Relaxed surfaces of Sc2Ta3Ge4 (Pnma)

Miller indices refer to the conventional cell with roughly a = 6.8 Å, b = 13.2 Å, c = 7.0 Å. A slab's termination, or an adsorbate's site, needn't be the most stable one. Unless it was free, the lattice is the bulk crystal's, which may come from another functional.

A (010) slab (16 Ge, 8 Sc and 12 Ta atoms), relaxed in r2SCAN:
36
Lattice="6.8134 0 0 0 6.9751 0 0 0 27.0589" pbc="T T F"
Ge 5.669 3.679 7.462
Ge 2.263 6.784 7.462
Sc 6.794 1.206 8.213
Sc 3.388 2.281 8.213
Ta 0.986 4.739 8.546
Ta 4.393 5.724 8.546
Ge 4.706 1.017 10.207
Ge 1.3 2.471 10.207
Ge 3.082 4.264 10.201
Ge 6.489 6.199 10.201
Ta 5.66 3.573 10.276
Ta 2.253 6.889 10.276
Ta 1.044 4.711 11.858
Ta 4.451 5.752 11.858
Sc 6.755 1.226 12.268
Sc 3.349 2.262 12.268
Ge 5.563 3.72 13.018
Ge 2.156 6.743 13.018
Ge 4.657 0.232 14.041
Ge 1.251 3.255 14.041
Sc 3.465 4.714 14.791
Sc 0.058 5.749 14.791
Ta 2.363 1.223 15.2
Ta 5.77 2.264 15.2
Ta 4.56 0.086 16.783
Ta 1.153 3.402 16.783
Ge 0.325 0.776 16.858
Ge 3.731 2.711 16.858
Ge 5.514 4.504 16.852
Ge 2.107 5.959 16.852
Ta 2.421 1.251 18.513
Ta 5.827 2.236 18.513
Sc 3.426 4.694 18.846
Sc 0.019 5.769 18.846
Ge 4.551 0.191 19.597
Ge 1.144 3.296 19.597

A (101) slab (48 Ge, 24 Sc and 36 Ta atoms), relaxed in r2SCAN:
108
Lattice="9.7507 0 0 0 13.2049 0 0 0 30.1734" pbc="T T F"
Ge 8.879 9.904 7.507
Ge 5.122 9.904 8.427
Ge 2.584 9.904 8.469
Sc 0.764 7.893 8.758
Ta 7.17 8.379 8.801
Ta 7.17 11.428 8.801
Sc 0.764 11.915 8.758
Sc 5.608 1.093 8.894
Sc 5.608 5.51 8.894
Ge 2.935 0.707 8.996
Ge 2.935 5.895 8.996
Ge 8.36 0.617 9.082
Ge 8.36 5.985 9.082
Ta 3.064 3.301 9.419
Ta 8.175 3.301 9.536
Ge 9.001 9.904 10.049
Ta 3.921 8.198 10.07
Ta 3.921 11.609 10.07
Ta 0.73 1.718 10.204
Ta 0.73 4.884 10.204
Ge 5.572 3.301 10.332
Ge 6.155 7.163 10.98
Ta 6.425 9.904 10.976
Ge 6.155 12.645 10.98
Ta 1.662 9.904 11.094
Ge 1.675 7.108 11.277
Ge 1.675 12.699 11.277
Ta 7.343 1.661 11.734
Ta 7.343 4.941 11.734
Sc 4.006 1.249 11.76
Sc 4.006 5.353 11.76
Sc 8.818 7.816 11.83
Sc 8.818 11.992 11.83
Ge 2.215 3.301 11.894
Ge 9.382 3.301 11.969
Ge 4.109 9.904 12.214
Ge 5.661 3.301 12.968
Ge 0.348 9.904 13.385
Ge 7.553 9.904 13.43
Sc 0.91 1.234 13.483
Sc 0.91 5.369 13.483
Ta 2.391 8.268 13.48
Ta 2.391 11.539 13.48
Sc 5.713 7.862 13.584
Sc 5.713 11.946 13.584
Ge 8.041 0.536 14.003
Ge 8.041 6.067 14.003
Ta 8.106 3.301 14.234
Ta 3.356 3.301 14.344
Ge 3.545 0.523 14.364
Ge 3.545 6.079 14.364
Ge 4.144 9.904 14.858
Ta 5.772 1.665 15.03
Ta 5.772 4.938 15.03
Ta 8.968 8.267 15.144
Ta 8.968 11.54 15.144
Ge 0.845 3.301 15.315
Ge 1.444 7.126 15.809
Ta 1.634 9.904 15.83
Ge 1.444 12.682 15.809
Ta 6.635 9.904 15.939
Ge 6.699 7.138 16.171
Ge 6.699 12.669 16.171
Sc 9.028 1.259 16.589
Sc 9.028 5.343 16.589
Ta 2.598 1.666 16.694
Ge 7.188 3.301 16.743
Ta 2.598 4.936 16.694
Sc 4.08 7.836 16.691
Sc 4.08 11.971 16.691
Ge 4.642 3.301 16.788
Ge 9.079 9.904 17.205
Ge 0.881 3.301 17.959
Ge 5.358 9.904 18.204
Sc 5.923 1.213 18.343
Sc 5.923 5.389 18.343
Ge 2.774 9.904 18.28
Sc 0.984 7.852 18.413
Ta 7.397 8.264 18.439
Ta 7.397 11.544 18.439
Sc 0.984 11.955 18.413
Ge 3.315 0.506 18.896
Ge 3.315 6.097 18.896
Ta 3.327 3.301 19.08
Ge 8.586 0.56 19.193
Ta 8.315 3.301 19.198
Ge 8.586 6.042 19.193
Ge 9.169 9.904 19.841
Ta 4.26 8.321 19.969
Ta 4.26 11.487 19.969
Ta 1.069 1.596 20.103
Ge 5.739 3.301 20.125
Ta 1.069 5.007 20.103
Ta 6.566 9.904 20.638
Ta 1.926 9.904 20.755
Ge 6.38 7.219 21.091
Ge 6.38 12.588 21.091
Ge 2.055 7.31 21.177
Ge 2.055 12.498 21.177
Sc 9.132 7.695 21.28
Sc 9.132 12.112 21.28
Sc 4.225 1.29 21.415
Ta 7.57 1.776 21.372
Ta 7.57 4.826 21.372
Sc 4.225 5.312 21.415
Ge 2.406 3.301 21.704
Ge 9.618 3.301 21.746
Ge 5.861 3.301 22.666

A (011) slab (32 Ge, 16 Sc and 24 Ta atoms), relaxed in r2SCAN:
72
Lattice="6.8134 0 0 0 14.9339 0 0 0 26.3244" pbc="T T F"
Ge 4.515 2.505 7.507
Ge 5.705 9.972 7.507
Ge 1.238 6.629 7.586
Ge 2.168 14.096 7.586
Sc 6.726 4.291 7.693
Sc 3.494 11.757 7.693
Sc 3.354 4.855 8.511
Sc 0.053 12.322 8.511
Ta 5.671 7.166 8.657
Ta 4.549 14.633 8.657
Ta 2.52 1.647 8.866
Ta 0.887 9.114 8.866
Ge 0.335 0.083 9.017
Ge 3.072 7.55 9.017
Ta 5.771 2.171 9.797
Ta 4.449 9.638 9.797
Ge 1.289 3.609 10.045
Ge 2.118 11.076 10.045
Ge 5.584 4.83 10.08
Ge 4.636 12.297 10.08
Ta 1.1 6.25 10.39
Ta 2.307 13.717 10.39
Ge 3.751 0.886 10.984
Ge 6.469 8.353 10.984
Ta 4.359 6.763 11.288
Ta 5.861 14.23 11.288
Ta 1.163 1.255 11.534
Ta 2.243 8.722 11.534
Sc 3.471 3.677 11.737
Sc 6.749 11.144 11.737
Ge 5.541 1.782 12.546
Ge 4.68 9.249 12.546
Sc 0.092 4.15 12.623
Sc 3.315 11.617 12.623
Ge 2.132 6.17 12.748
Ge 1.275 13.636 12.748
Ge 4.682 5.507 13.576
Ge 5.538 12.974 13.576
Sc 3.498 0.059 13.701
Sc 6.722 7.526 13.701
Ge 2.134 2.427 13.778
Ge 1.273 9.894 13.778
Sc 0.065 0.532 14.587
Sc 3.342 7.999 14.587
Ta 4.57 2.954 14.791
Ta 5.65 10.421 14.791
Ta 2.454 4.913 15.036
Ta 0.953 12.38 15.036
Ge 0.344 3.323 15.341
Ge 3.062 10.79 15.341
Ta 5.713 5.426 15.934
Ta 4.507 12.893 15.934
Ge 1.23 6.846 16.244
Ge 2.177 14.313 16.244
Ge 4.696 0.6 16.28
Ge 5.524 8.067 16.28
Ta 2.364 2.038 16.527
Ta 1.042 9.505 16.527
Ge 3.742 4.126 17.307
Ge 6.479 11.593 17.307
Ta 5.926 2.562 17.458
Ta 4.294 10.029 17.458
Ta 1.142 4.51 17.668
Ta 2.265 11.977 17.668
Sc 3.46 6.821 17.814
Sc 6.761 14.288 17.814
Sc 0.088 7.386 18.631
Sc 3.319 14.853 18.631
Ge 5.575 5.047 18.738
Ge 4.645 12.514 18.738
Ge 1.108 1.704 18.817
Ge 2.298 9.171 18.817

A (100) slab (32 Ge, 16 Sc and 24 Ta atoms), relaxed in r2SCAN:
72
Lattice="6.9751 0 0 0 13.2049 0 0 0 28.4065" pbc="T T F"
Sc 5.687 7.961 7.648
Ge 0.75 9.904 7.583
Sc 5.687 11.846 7.648
Ge 2.496 3.301 8.622
Ge 3.286 7.153 8.564
Ta 3.292 9.904 8.564
Ge 3.286 12.654 8.564
Ta 4.668 1.634 8.745
Ta 4.668 4.968 8.745
Ge 6.908 0.57 9.222
Ge 6.908 6.032 9.222
Ge 5.933 9.904 9.516
Ta 6.804 3.301 9.593
Ta 1.213 8.294 9.768
Ta 1.213 11.513 9.768
Ge 4.118 3.301 10.59
Sc 2.243 1.197 10.709
Sc 2.243 5.405 10.709
Sc 4.724 7.807 10.897
Sc 4.724 12 10.897
Ge 2.775 9.904 11.092
Ta 5.771 1.646 11.747
Ta 5.771 4.957 11.747
Ge 1.024 3.301 12.028
Ge 0.248 7.12 12.032
Ta 0.118 9.904 11.97
Ge 0.248 12.687 12.032
Ge 4.552 9.904 12.897
Ge 3.739 0.539 12.97
Ge 3.739 6.063 12.97
Ta 3.546 3.301 13.091
Ta 2.295 8.271 13.13
Ta 2.295 11.537 13.13
Ge 6.17 3.301 13.832
Sc 1.226 1.257 14.129
Sc 1.226 5.346 14.129
Sc 5.749 7.859 14.277
Sc 5.749 11.948 14.277
Ge 0.805 9.904 14.574
Ta 4.68 1.668 15.277
Ta 4.68 4.934 15.277
Ta 3.429 9.904 15.315
Ge 3.236 7.142 15.437
Ge 3.236 12.666 15.437
Ge 2.423 3.301 15.509
Ge 6.728 0.518 16.375
Ta 6.857 3.301 16.436
Ge 6.728 6.085 16.375
Ge 5.951 9.904 16.378
Ta 1.204 8.248 16.659
Ta 1.204 11.559 16.659
Ge 4.2 3.301 17.314
Sc 2.252 1.204 17.51
Sc 2.252 5.398 17.51
Sc 4.732 7.8 17.698
Sc 4.732 12.008 17.698
Ge 2.858 9.904 17.816
Ta 5.762 1.692 18.639
Ta 5.762 4.911 18.639
Ta 0.171 9.904 18.814
Ge 1.042 3.301 18.89
Ge 0.067 7.173 19.184
Ge 0.067 12.634 19.184
Ta 2.307 8.237 19.661
Ta 2.307 11.571 19.661
Ge 3.689 0.551 19.842
Ta 3.683 3.301 19.842
Ge 3.689 6.052 19.842
Ge 4.479 9.904 19.785
Sc 1.288 1.358 20.759
Ge 6.226 3.301 20.824
Sc 1.288 5.244 20.759

A (111) slab (48 Ge, 24 Sc and 36 Ta atoms), relaxed in r2SCAN:
108
Lattice="9.7507 0 0 4.761 14.0757 0 0 0 29.4875" pbc="T T F"
Ge 4.91 13.917 7.376
Ge 12.211 13.979 7.486
Ta 2.057 1.265 8.267
Sc 5.593 1.729 8.411
Ge 5.981 10.639 8.633
Ta 13.415 11.858 8.733
Ge 8.694 13.61 8.693
Ge 11.215 10.43 8.936
Ge 5.332 6.315 9.096
Ta 6.875 8.282 9.143
Sc 3.828 8.723 9.123
Ge 3.324 3.385 9.327
Ge 7.72 3.501 9.276
Sc 10.381 4.024 9.301
Ta 8.771 1.055 9.551
Ta 6.207 13.203 9.724
Ta 11.141 13.148 9.819
Sc 8.622 11.056 9.89
Ta 7.822 5.936 10.411
Sc 10.486 8.158 10.536
Ta 3.148 5.849 10.563
Ge 1.243 1.722 10.721
Ta 5.478 4.096 10.676
Ge 6.469 1.645 10.996
Ge 13.651 12.887 11.036
Sc 3.875 0.787 11.274
Ge 7.928 8.64 11.33
Ge 10.352 5.613 11.418
Sc 5.466 10.428 11.433
Ta 11.946 10.855 11.526
Ta 5.595 7.203 11.675
Ge 3.277 8.417 11.671
Sc 8.774 3.157 12.029
Ge 9.871 12.384 12.029
Ge 7.309 12.394 12.063
Ta 2.39 3.557 12.185
Ta 11.882 13.898 12.708
Ge 6.983 5.067 12.802
Sc 0.735 0.191 12.945
Ge 4.409 5.092 12.868
Ta 8.743 10.26 13.184
Ge 10.979 8.979 13.323
Ta 2.336 6.589 13.411
Ge 13.665 11.878 13.41
Sc 8.819 7.017 13.494
Sc 5.68 2.6 13.639
Ge 6.423 8.833 13.618
Ge 10.394 4.631 13.842
Ge 3.073 1.717 13.892
Ge 8.31 1.584 14.236
Ta 8.731 13.337 14.241
Ta 11.161 11.554 14.335
Sc 3.826 9.341 14.425
Ta 6.397 11.522 14.445
Ta 3.125 4.241 15.042
Sc 5.696 6.423 15.062
Ta 10.542 2.426 15.247
Ta 8.111 4.21 15.152
Ge 6.201 0.104 15.252
Ge 8.879 11.133 15.645
Ge 6.449 14.046 15.595
Sc 13.593 13.163 15.848
Ge 3.099 6.93 15.87
Sc 10.454 8.746 15.994
Ge 5.608 3.886 16.077
Ta 7.186 9.174 16.077
Ge 8.294 6.784 16.164
Ta 10.529 5.503 16.303
Sc 4.026 1.497 16.543
Ge 5.113 10.671 16.62
Ge 12.29 10.696 16.685
Ta 7.391 1.866 16.779
Ta 7.132 12.206 17.302
Ge 2.213 3.37 17.425
Ge 9.402 3.38 17.458
Sc 10.499 12.606 17.458
Ge 6.245 7.347 17.816
Ta 3.927 8.56 17.812
Ta 7.327 4.908 17.962
Sc 4.056 5.335 18.054
Ge 8.921 10.15 18.069
Sc 0.886 0.901 18.214
Ge 11.345 7.124 18.158
Ge 8.042 0.043 18.491
Ge 5.622 2.876 18.452
Ta 4.044 11.668 18.812
Ge 8.279 14.042 18.767
Ta 6.374 9.915 18.925
Sc 8.787 7.606 18.951
Ta 11.45 9.828 19.076
Sc 10.651 4.707 19.598
Ta 8.131 2.615 19.668
Ta 3.315 2.561 19.764
Ta 5.74 0.633 19.937
Sc 8.891 11.74 20.187
Ge 11.552 12.262 20.211
Ge 6.198 12.378 20.161
Ta 2.647 7.481 20.345
Sc 5.694 7.041 20.365
Ge 4.19 9.448 20.391
Ge 8.058 5.333 20.552
Ge 0.828 2.153 20.795
Ta 5.857 3.905 20.755
Ge 3.541 5.125 20.854
Sc 13.679 14.035 21.077
Ta 2.704 0.423 21.221
Ge 7.062 1.785 22.002
Ge 4.612 1.846 22.111

A (121) slab (48 Ge, 24 Sc and 36 Ta atoms), relaxed in r2SCAN:
108
Lattice="9.7507 0 0 -0.2286 16.4132 0 0 0 27.2147" pbc="T T F"
Ge 8.096 7.782 7.672
Ge 0.409 11.066 7.744
Ge 0.157 2.534 8.246
Ge 7.434 2.686 8.343
Sc 8.826 5.186 8.396
Ge 1.657 6.223 8.375
Ta 1.881 13.032 8.357
Sc 8.638 13.451 8.428
Ge 0.996 15.454 8.502
Ta 0.564 8.552 8.685
Ge 6.233 15.168 8.74
Ta 8.673 0.212 8.928
Ta 2.822 10.496 9.028
Ta 7.951 10.308 9.113
Ge 3.901 1.987 9.374
Ta 2.048 3.882 9.381
Ge 5.373 9.737 9.468
Sc 5.492 12.487 9.648
Sc 5.553 4.185 9.699
Sc 3.748 7.401 9.782
Sc 3.63 15.556 9.813
Ta 7.158 7.634 10.014
Ta 1.425 1.22 10.244
Ta 6.375 1.157 10.306
Ta 0.592 11.306 10.499
Ge 2.944 12.782 10.563
Ta 8.787 2.943 10.743
Ge 8.021 12.476 10.786
Ge 1.985 8.971 11.036
Ge 7.827 5.371 11.062
Ge 9.19 8.919 11.062
Sc 0.493 14.464 11.131
Sc 0.674 6.314 11.151
Ge 3.297 5.18 11.338
Ta 6.931 14.846 11.329
Ge 8.888 0.457 11.434
Ge 5.378 8.28 11.849
Ge 1.252 3.483 11.918
Ta 7.108 10.227 11.951
Sc 3.86 2.356 12.216
Ge 6.448 3.262 12.169
Sc 3.851 10.632 12.155
Ge 4.887 16.21 12.248
Ge 2.317 16.207 12.282
Ta 5.527 5.724 12.541
Ge 5.975 12.538 12.541
Ge 1.454 12.343 12.808
Ta 3.764 13.858 12.76
Ta 7.87 7.502 12.881
Ta 3.115 7.449 12.978
Ta 7.129 1.05 13.312
Ge 8.68 15.308 13.411
Sc 0.698 9.616 13.542
Sc 0.736 1.376 13.622
Sc 8.786 4.414 13.593
Sc 8.595 12.587 13.672
Ge 0.614 6.895 13.803
Ta 2.393 4.739 13.902
Ta 6.178 14.754 14.237
Ta 1.424 14.701 14.334
Ge 7.84 9.86 14.407
Ta 5.529 8.345 14.455
Ta 3.996 0.065 14.673
Ge 3.319 9.665 14.674
Ge 6.977 5.996 14.933
Ge 3.074 2.528 15.046
Sc 5.662 3.434 14.998
Ge 4.406 5.993 14.966
Sc 5.442 11.571 15.06
Ge 8.27 2.307 15.297
Ta 2.186 11.975 15.263
Ge 3.915 13.923 15.365
Ge 0.634 5.333 15.78
Ge 6.225 0.609 15.877
Ta 2.362 7.357 15.886
Sc 8.801 7.738 16.084
Sc 8.62 15.889 16.064
Ge 1.695 0.419 16.153
Ge 7.309 13.232 16.179
Ge 0.103 13.284 16.153
Ge 1.273 9.726 16.429
Ta 0.735 2.847 16.472
Ge 6.349 9.42 16.652
Ta 8.701 10.896 16.716
Ta 3.147 4.633 16.908
Ta 8.097 4.57 16.971
Ta 2.136 14.568 17.201
Sc 5.664 6.647 17.402
Sc 5.546 14.801 17.433
Sc 3.969 1.604 17.515
Sc 3.802 9.716 17.566
Ge 3.921 12.465 17.746
Ta 7.474 1.908 17.834
Ge 5.621 3.802 17.841
Ta 1.342 11.895 18.102
Ta 6.471 11.707 18.187
Ta 0.849 5.578 18.286
Ge 3.061 7.034 18.474
Ta 8.729 13.65 18.53
Ge 8.298 6.749 18.713
Sc 0.696 0.604 18.819
Sc 0.655 8.752 18.787
Ge 7.636 15.98 18.839
Ge 2.088 3.104 18.872
Ta 7.412 9.171 18.858
Ge 9.365 3.255 18.968
Ge 8.885 11.137 19.47
Ge 1.197 14.421 19.543
